Relaxed structures: Pm-3m HfRu(111) on Pnma InSbS3(001)

4 cells of HfRu(111) on 2 of InSbS3(001), with [1-21] along [010]; the film is strained by +2.3% and −2.9% in the plane and +0.6% along its normal. The learned potential PET-MAD placed the film on the substrate, for up to three pairs of terminations. DFT then relaxed up to 6 Å on each side of the interface, with the rest of the substrate held and the rest of the film rigid, and the same atoms of each slab alone.

The interface (28 Hf, 12 In, 28 Ru, 36 S and 12 Sb atoms), relaxed in r2SCAN+rVV10:
116
Lattice="7.6539 0 0 0 9.3148 0 0 0 46.08" pbc="T T F"
S 2.871 7.647 7.054
S 6.698 7.647 7.054
Sb 0.962 9.114 7.985
Sb 4.789 9.114 7.985
S 0.959 4.524 8.179
S 4.786 4.524 8.179
In 2.874 5.961 9.067
In 6.701 5.961 9.067
S 2.869 1.451 9.621
S 6.696 1.451 9.621
S 0.961 7.773 10.043
S 4.788 7.773 10.043
In 0.961 3.293 10.401
In 4.788 3.293 10.401
S 2.876 4.712 11.34
S 6.703 4.712 11.34
Sb 2.871 0.223 11.807
Sb 6.698 0.223 11.807
S 0.957 1.771 12.545
S 4.784 1.771 12.545
S 0.957 6.428 13.703
S 4.784 6.428 13.703
Sb 2.87 4.899 14.485
Sb 6.697 4.899 14.485
S 2.87 0.031 14.9
S 6.697 0.031 14.9
In 0.957 7.915 15.856
In 4.784 7.915 15.856
S 0.957 3.176 16.234
S 4.784 3.176 16.234
S 2.87 6.138 16.681
S 6.697 6.138 16.681
In 2.87 1.4 17.059
In 6.697 1.4 17.059
S 0.957 9.284 18.015
S 4.784 9.284 18.015
Sb 0.957 4.416 18.429
Sb 4.784 4.416 18.429
S 2.87 2.887 19.211
S 6.697 2.887 19.211
S 2.87 7.544 20.37
S 6.697 7.544 20.37
Sb 4.782 9.119 21.003
Sb 0.968 9.078 21.173
S 0.958 4.714 21.919
S 4.784 4.625 22.132
In 6.689 6.253 22.698
In 2.868 6.248 22.766
S 6.676 1.31 23.004
S 2.82 1.336 23.076
S 4.774 7.974 23.226
S 0.944 7.91 23.345
In 0.895 2.798 23.499
In 4.768 2.688 23.733
S 3.149 5.748 25.406
S 6.736 6.028 25.447
S 0.897 3.607 25.854
Sb 4.915 7.616 26.029
Sb 1.179 0.083 26.188
S 4.869 2.555 26.326
Ru 6.323 0.185 27.193
Ru 2.548 2.387 27.221
Ru 6.248 4.504 27.171
Ru 2.458 7.294 27.156
Hf 3.688 4.74 27.701
Hf 7.582 7.042 27.698
Hf 3.74 0.177 27.926
Hf 7.546 2.385 27.874
Ru 5.055 7.037 28.825
Ru 1.208 0.12 28.944
Ru 1.185 4.764 28.942
Ru 5.014 2.427 28.981
Hf 6.312 0.056 29.802
Hf 2.459 2.462 29.82
Hf 6.287 4.767 29.765
Hf 2.473 7.059 29.75
Ru 3.757 0.08 30.739
Ru 3.762 4.766 30.735
Ru 7.584 7.088 30.728
Ru 7.581 2.412 30.759
Hf 1.204 4.766 31.638
Hf 1.216 0.088 31.666
Hf 5.045 2.426 31.656
Hf 5.037 7.069 31.651
Ru 6.327 0.094 32.598
Ru 2.5 2.423 32.598
Ru 6.327 4.752 32.598
Ru 2.5 7.08 32.598
Hf 3.776 0.094 33.534
Hf 7.603 2.423 33.534
Hf 3.776 4.752 33.534
Hf 7.603 7.08 33.534
Ru 1.241 0.092 34.479
Ru 5.068 2.42 34.479
Ru 1.241 4.749 34.479
Ru 5.068 7.078 34.479
Hf 6.353 0.091 35.428
Hf 2.526 2.42 35.428
Hf 6.353 4.748 35.428
Hf 2.526 7.077 35.428
Ru 3.81 0.089 36.368
Ru 7.637 2.417 36.368
Ru 3.81 4.746 36.368
Ru 7.637 7.075 36.368
Hf 1.273 0.089 37.354
Hf 5.1 2.418 37.354
Hf 1.273 4.747 37.354
Hf 5.1 7.075 37.354
Ru 6.377 0.087 38.122
Ru 2.55 2.416 38.122
Ru 6.377 4.744 38.122
Ru 2.55 7.073 38.122
Hf 3.873 0.089 39.052
Hf 0.046 2.417 39.052
Hf 3.873 4.746 39.052
Hf 0.046 7.075 39.052

The strained slab of Pm-3m HfRu(111) alone (28 Hf and 28 Ru atoms), relaxed in r2SCAN+rVV10:
56
Lattice="7.6539 0 0 0 9.3148 0 0 0 25.6" pbc="T T F"
Ru 6.295 0.156 6.918
Ru 2.471 2.486 6.918
Ru 6.3 4.813 6.918
Ru 2.47 7.139 6.918
Hf 3.717 0.156 7.574
Hf 7.544 2.485 7.574
Hf 3.718 4.814 7.575
Hf 7.544 7.143 7.574
Ru 1.191 0.156 8.552
Ru 5.018 2.485 8.552
Ru 1.192 4.814 8.552
Ru 5.018 7.143 8.552
Hf 6.291 0.157 9.42
Hf 2.465 2.485 9.42
Hf 6.292 4.814 9.419
Hf 2.465 7.143 9.42
Ru 3.748 0.157 10.391
Ru 7.575 2.486 10.391
Ru 3.748 4.814 10.391
Ru 7.575 7.143 10.391
Hf 1.205 0.157 11.293
Hf 5.032 2.486 11.293
Hf 1.205 4.814 11.293
Hf 5.032 7.143 11.293
Ru 6.318 0.157 12.247
Ru 2.491 2.486 12.247
Ru 6.318 4.815 12.247
Ru 2.491 7.143 12.247
Hf 3.766 0.157 13.183
Hf 7.593 2.486 13.183
Hf 3.766 4.815 13.183
Hf 7.593 7.143 13.183
Ru 1.231 0.155 14.128
Ru 5.059 2.483 14.128
Ru 1.231 4.812 14.128
Ru 5.059 7.141 14.128
Hf 6.344 0.154 15.077
Hf 2.517 2.483 15.077
Hf 6.344 4.812 15.077
Hf 2.517 7.14 15.077
Ru 3.8 0.152 16.017
Ru 7.627 2.48 16.017
Ru 3.8 4.809 16.017
Ru 7.627 7.138 16.017
Hf 1.263 0.152 17.003
Hf 5.09 2.481 17.003
Hf 1.263 4.81 17.003
Hf 5.09 7.138 17.003
Ru 6.368 0.15 17.771
Ru 2.541 2.479 17.771
Ru 6.368 4.807 17.771
Ru 2.541 7.136 17.771
Hf 3.864 0.152 18.701
Hf 0.037 2.481 18.701
Hf 3.864 4.809 18.701
Hf 0.037 7.138 18.701

The interface (28 Hf, 12 In, 28 Ru, 36 S and 12 Sb atoms), relaxed in r2SCAN+rVV10:
116
Lattice="7.6539 0 0 0 9.3148 0 0 0 46.08" pbc="T T F"
S 2.871 7.647 6.901
S 6.698 7.647 6.901
Sb 0.962 9.114 7.832
Sb 4.789 9.114 7.832
S 0.959 4.524 8.026
S 4.786 4.524 8.026
In 2.874 5.961 8.914
In 6.701 5.961 8.914
S 2.869 1.451 9.468
S 6.696 1.451 9.468
S 0.961 7.773 9.89
S 4.788 7.773 9.89
In 0.961 3.293 10.248
In 4.788 3.293 10.248
S 2.876 4.712 11.186
S 6.703 4.712 11.186
Sb 2.871 0.223 11.654
Sb 6.698 0.223 11.654
S 0.957 1.771 12.392
S 4.784 1.771 12.392
S 0.957 6.428 13.55
S 4.784 6.428 13.55
Sb 2.87 4.899 14.332
Sb 6.697 4.899 14.332
S 2.87 0.031 14.747
S 6.697 0.031 14.747
In 0.957 7.915 15.703
In 4.784 7.915 15.703
S 0.957 3.176 16.081
S 4.784 3.176 16.081
S 2.87 6.138 16.528
S 6.697 6.138 16.528
In 2.87 1.4 16.906
In 6.697 1.4 16.906
S 0.957 9.284 17.862
S 4.784 9.284 17.862
Sb 0.957 4.416 18.276
Sb 4.784 4.416 18.276
S 2.87 2.887 19.058
S 6.697 2.887 19.058
S 2.87 7.544 20.216
S 6.697 7.544 20.216
Sb 0.917 9.009 20.909
Sb 4.646 9.036 21.329
S 4.92 4.415 21.491
S 1.016 4.545 21.529
In 2.98 5.865 22.256
In 6.706 6.025 22.36
S 6.887 1.561 22.948
S 0.913 7.759 23.166
S 3.098 1.507 23.271
S 4.578 7.511 23.282
In 1.156 3.152 23.679
In 4.93 3.155 23.724
Sb 6.868 8.991 24.548
S 6.74 4.81 24.643
S 3.107 4.633 25.06
S 0.717 2.519 26.183
Sb 2.37 8.774 26.337
S 5.258 1.489 26.609
Hf 3.488 6.34 27.021
Hf 3.149 2.769 27.067
Hf 7.253 4.757 27.241
Hf 7.391 0.314 27.281
Ru 0.942 6.997 28.237
Ru 4.558 9.166 28.24
Ru 4.715 4.684 28.435
Ru 0.818 2.528 28.516
Hf 5.964 7.081 29.032
Hf 5.841 2.421 29.062
Hf 2.15 0.12 29.199
Hf 2.103 4.771 29.27
Ru 7.222 0.114 30.08
Ru 3.423 7.058 30.135
Ru 3.38 2.426 30.151
Ru 7.232 4.785 30.153
Hf 4.697 0.088 30.979
Hf 0.847 7.109 31.008
Hf 0.817 2.435 31.119
Hf 4.707 4.777 31.069
Ru 2.143 0.103 31.995
Ru 5.95 2.432 31.992
Ru 2.141 4.774 32.028
Ru 5.974 7.106 31.981
Hf 7.252 0.112 32.914
Hf 3.425 2.441 32.914
Hf 7.252 4.769 32.914
Hf 3.425 7.098 32.914
Ru 4.7 0.112 33.849
Ru 0.873 2.441 33.849
Ru 4.7 4.769 33.849
Ru 0.873 7.098 33.849
Hf 2.165 0.11 34.82
Hf 5.992 2.439 34.82
Hf 2.165 4.768 34.82
Hf 5.992 7.096 34.82
Ru 7.276 0.109 35.719
Ru 3.449 2.437 35.719
Ru 7.276 4.766 35.719
Ru 3.449 7.095 35.719
Hf 4.737 0.108 36.694
Hf 0.91 2.437 36.694
Hf 4.737 4.765 36.694
Hf 0.91 7.094 36.694
Ru 2.182 0.104 37.548
Ru 6.008 2.433 37.548
Ru 2.182 4.762 37.548
Ru 6.008 7.09 37.548
Hf 7.318 0.104 38.552
Hf 3.491 2.433 38.552
Hf 7.318 4.762 38.552
Hf 3.491 7.091 38.552
Ru 4.743 0.097 39.199
Ru 0.916 2.426 39.199
Ru 4.743 4.755 39.199
Ru 0.916 7.083 39.199

The strained slab of Pm-3m HfRu(111) alone (28 Hf and 28 Ru atoms), relaxed in r2SCAN+rVV10:
56
Lattice="7.6539 0 0 0 9.3148 0 0 0 25.6" pbc="T T F"
Hf 7.091 0.108 6.921
Hf 3.264 2.437 6.921
Hf 7.091 4.766 6.921
Hf 3.264 7.094 6.921
Ru 4.574 0.108 7.842
Ru 0.747 2.437 7.842
Ru 4.574 4.766 7.842
Ru 0.747 7.094 7.842
Hf 2.018 0.108 8.61
Hf 5.845 2.437 8.61
Hf 2.018 4.766 8.61
Hf 5.845 7.094 8.61
Ru 7.134 0.108 9.595
Ru 3.307 2.437 9.595
Ru 7.134 4.766 9.595
Ru 3.307 7.094 9.595
Hf 4.587 0.108 10.539
Hf 0.76 2.437 10.539
Hf 4.587 4.766 10.539
Hf 0.76 7.095 10.539
Ru 2.049 0.109 11.489
Ru 5.875 2.437 11.489
Ru 2.049 4.766 11.489
Ru 5.875 7.095 11.489
Hf 7.164 0.109 12.413
Hf 3.337 2.437 12.413
Hf 7.164 4.766 12.413
Hf 3.337 7.095 12.413
Ru 4.613 0.109 13.348
Ru 0.786 2.437 13.348
Ru 4.613 4.766 13.348
Ru 0.786 7.095 13.348
Hf 2.077 0.107 14.319
Hf 5.904 2.436 14.319
Hf 2.077 4.764 14.319
Hf 5.904 7.093 14.319
Ru 7.189 0.105 15.218
Ru 3.362 2.434 15.218
Ru 7.189 4.763 15.218
Ru 3.362 7.091 15.218
Hf 4.649 0.105 16.194
Hf 0.822 2.433 16.194
Hf 4.649 4.762 16.194
Hf 0.822 7.091 16.194
Ru 2.094 0.101 17.047
Ru 5.921 2.43 17.047
Ru 2.094 4.758 17.047
Ru 5.921 7.087 17.047
Hf 7.23 0.101 18.051
Hf 3.403 2.43 18.051
Hf 7.23 4.759 18.051
Hf 3.403 7.087 18.051
Ru 4.655 0.094 18.698
Ru 0.829 2.423 18.698
Ru 4.655 4.752 18.698
Ru 0.829 7.08 18.698
